Relaxed crystal structures

Li2MnSnO4 (P2/c), relaxed in r2SCAN+U:
{"group": "P2/c", "cell": {"a": 5.25, "b": 6.306, "c": 5.225, "beta": 106.65}, "sites": [["Sn", "2e", 0, 0.6481, 0.25], ["Mn", "2f", 0.5, 0.3458, 0.25], ["Li", "2e", 0, 0.0981, 0.25], ["Li", "2f", 0.5, 0.9179, 0.25], ["O", "4g", 0.7696, 0.5974, 0.5086], ["O", "4g", 0.7547, 0.1322, 0.5207]]}

Li4MnSn2O7 (C2/c), relaxed in r2SCAN+U:
{"group": "C2/c", "cell": {"a": 5.184, "b": 21.829, "c": 5.173, "beta": 106.33}, "sites": [["Sn", "4e", 0, 0.0431, 0.25], ["Sn", "4e", 0, 0.7503, 0.25], ["Mn", "4e", 0, 0.4534, 0.25], ["Li", "4e", 0, 0.8856, 0.25], ["Li", "4e", 0, 0.6184, 0.25], ["Li", "4e", 0, 0.1764, 0.25], ["Li", "4e", 0, 0.3217, 0.25], ["O", "8f", 0.7682, 0.0289, 0.5096], ["O", "8f", 0.7586, 0.8934, 0.5175], ["O", "8f", 0.7474, 0.1858, 0.5022], ["O", "4d", 0.25, 0.25, 0.5]]}

Li3MnSn2O7 (C2/c), relaxed in r2SCAN+U:
{"group": "C2/c", "cell": {"a": 5.159, "b": 22.016, "c": 5.162, "beta": 107.97}, "sites": [["Sn", "4e", 0, 0.0461, 0.25], ["Sn", "4e", 0, 0.755, 0.25], ["Mn", "4e", 0, 0.4557, 0.25], ["Li", "4e", 0, 0.626, 0.25], ["Li", "4e", 0, 0.1866, 0.25], ["Li", "4e", 0, 0.3239, 0.25], ["O", "8f", 0.7477, 0.0193, 0.4768], ["O", "8f", 0.7179, 0.8984, 0.5049], ["O", "8f", 0.7412, 0.1869, 0.485], ["O", "4d", 0.25, 0.25, 0.5]]}

Li7Mn2Sn4O14 (C2), relaxed in r2SCAN+U:
{"group": "C2", "cell": {"a": 5.164, "b": 22.066, "c": 5.146, "beta": 106.9}, "sites": [["Sn", "2a", 0, 0.044, 0], ["Sn", "2b", 0, 0.9547, 0.5], ["Sn", "2a", 0, 0.7555, 0], ["Sn", "2b", 0, 0.2507, 0.5], ["Mn", "2a", 0, 0.4578, 0], ["Mn", "2b", 0, 0.5483, 0.5], ["Li", "2b", 0, 0.1248, 0.5], ["Li", "2a", 0, 0.6246, 0], ["Li", "2b", 0, 0.3802, 0.5], ["Li", "2a", 0, 0.1789, 0], ["Li", "2b", 0, 0.8176, 0.5], ["Li", "2a", 0, 0.3297, 0], ["Li", "2b", 0, 0.6816, 0.5], ["O", "4c", 0.738, 0.0231, 0.2299], ["O", "4c", 0.2314, 0.9772, 0.2549], ["O", "4c", 0.7145, 0.9001, 0.256], ["O", "4c", 0.2303, 0.1082, 0.2407], ["O", "4c", 0.7456, 0.1873, 0.2496], ["O", "4c", 0.2562, 0.8145, 0.2609], ["O", "4c", 0.2537, 0.2515, 0.2507]]}

Li2MnSn3O8 (P21/c), relaxed in r2SCAN+U:
{"group": "P2_1/c", "cell": {"a": 6.285, "b": 5.197, "c": 21.213, "beta": 90.37}, "sites": [["Sn", "4e", 0.1243, 0.9919, 0.0658], ["Sn", "4e", 0.6284, 0.9887, 0.0654], ["Sn", "4e", 0.3779, 0.995, 0.1991], ["Mn", "4e", 0.8809, 1.0005, 0.2039], ["Li", "4e", 0.1201, 0.5494, 0.147], ["Li", "4e", 0.6369, 0.541, 0.1452], ["O", "4e", 0.376, 0.1861, 0.0238], ["O", "4e", 0.875, 0.1906, 0.0236], ["O", "4e", 0.141, 0.193, 0.1484], ["O", "4e", 0.6174, 0.1826, 0.1497], ["O", "4e", 0.3781, 0.776, 0.1077], ["O", "4e", 0.877, 0.7723, 0.104], ["O", "4e", 0.1401, 0.7577, 0.2234], ["O", "4e", 0.6154, 0.7355, 0.2254]]}

Li6Mn3Sn5O16 (Pc), relaxed in r2SCAN+U:
{"group": "Pc", "cell": {"a": 6.251, "b": 5.175, "c": 21.368, "beta": 90.49}, "sites": [["Sn", "2a", 0.124, 0.2598, 0.0657], ["Mn", "2a", 0.6309, 0.271, 0.0675], ["Sn", "2a", 0.3791, 0.2711, 0.1969], ["Mn", "2a", 0.8772, 0.2815, 0.2017], ["Sn", "2a", 0.873, 0.2464, 0.9329], ["Sn", "2a", 0.3739, 0.2498, 0.9336], ["Sn", "2a", 0.6203, 0.2332, 0.7993], ["Mn", "2a", 0.1191, 0.2227, 0.7952], ["Li", "2a", 0.1212, 0.8289, 0.1476], ["Li", "2a", 0.6407, 0.8201, 0.1457], ["Li", "2a", 0.8803, 0.6815, 0.8497], ["Li", "2a", 0.3593, 0.6895, 0.8509], ["Li", "2a", 0.3843, 0.8123, 0.022], ["Li", "2a", 0.8706, 0.8121, 0.0187], ["O", "2a", 0.3634, 0.4534, 0.0169], ["O", "2a", 0.8866, 0.4541, 0.0159], ["O", "2a", 0.1378, 0.4675, 0.146], ["O", "2a", 0.6166, 0.4593, 0.1527], ["O", "2a", 0.3655, 0.0274, 0.1036], ["O", "2a", 0.8917, 0.0095, 0.0965], ["O", "2a", 0.1388, 0.0393, 0.2233], ["O", "2a", 0.6161, 0.0096, 0.2251], ["O", "2a", 0.6231, 0.0378, 0.9758], ["O", "2a", 0.1268, 0.0335, 0.9781], ["O", "2a", 0.8583, 0.0381, 0.852], ["O", "2a", 0.3825, 0.0487, 0.8507], ["O", "2a", 0.6216, 0.4612, 0.8918], ["O", "2a", 0.1226, 0.4587, 0.8944], ["O", "2a", 0.8604, 0.4696, 0.7766], ["O", "2a", 0.3808, 0.4912, 0.7739]]}

Li6Mn3Sn5O16 (P2/m), relaxed in r2SCAN+U:
{"group": "P2/m", "cell": {"a": 5.44, "b": 12.508, "c": 5.283, "beta": 109.83}, "sites": [["Mn", "1a", 0, 0, 0], ["Mn", "2j", 0.5, 0.3783, 0], ["Sn", "2j", 0.5, 0.1267, 0], ["Sn", "2i", 0, 0.2508, 0], ["Sn", "1b", 0, 0.5, 0], ["Li", "1g", 0.5, 0, 0.5], ["Li", "2k", 0, 0.1347, 0.5], ["Li", "2k", 0, 0.3863, 0.5], ["Li", "1h", 0.5, 0.5, 0.5], ["O", "2m", 0.7141, 0, 0.2366], ["O", "4o", 0.2438, 0.1267, 0.2176], ["O", "4o", 0.7592, 0.2413, 0.2236], ["O", "4o", 0.2211, 0.3776, 0.227], ["O", "2n", 0.7597, 0.5, 0.2371]]}

Li6Mn3Sn5O16 (P1), relaxed in r2SCAN+U:
{"group": "P1", "cell": {"a": 10.074, "b": 6.324, "c": 5.192, "alpha": 90.08, "beta": 89.62, "gamma": 89.64}, "sites": [["Mn", "1a", 0.138, 0.125, 0.025], ["Sn", "1a", 0.1482, 0.6191, 0.039], ["Sn", "1a", 0.3768, 0.3538, 0.5372], ["Sn", "1a", 0.3749, 0.8547, 0.5446], ["Mn", "1a", 0.8786, 0.3726, 0.9214], ["Sn", "1a", 0.8722, 0.872, 0.9313], ["Mn", "1a", 0.6515, 0.094, 0.434], ["Sn", "1a", 0.6546, 0.5963, 0.431], ["Li", "1a", 0.0919, 0.4309, 0.55], ["Li", "1a", 0.9019, 0.2129, 0.4103], ["Li", "1a", 0.0626, 0.8763, 0.5422], ["Li", "1a", 0.6181, 0.271, 0.9354], ["Li", "1a", 0.405, 0.0359, 0.0572], ["Li", "1a", 0.5976, 0.7518, 0.9408], ["O", "1a", 0.9787, 0.0989, 0.7281], ["O", "1a", 0.998, 0.6373, 0.76], ["O", "1a", 0.5308, 0.3604, 0.2699], ["O", "1a", 0.5254, 0.8453, 0.2703], ["O", "1a", 0.0394, 0.3805, 0.2087], ["O", "1a", 0.0325, 0.8625, 0.1912], ["O", "1a", 0.4768, 0.1084, 0.7286], ["O", "1a", 0.4873, 0.6035, 0.6969], ["O", "1a", 0.2881, 0.1036, 0.3494], ["O", "1a", 0.2679, 0.6101, 0.3684], ["O", "1a", 0.2332, 0.3773, 0.8178], ["O", "1a", 0.2544, 0.8601, 0.8603], ["O", "1a", 0.7418, 0.3556, 0.6176], ["O", "1a", 0.726, 0.8389, 0.6534], ["O", "1a", 0.7801, 0.1158, 0.1182], ["O", "1a", 0.7612, 0.6283, 0.1037]]}
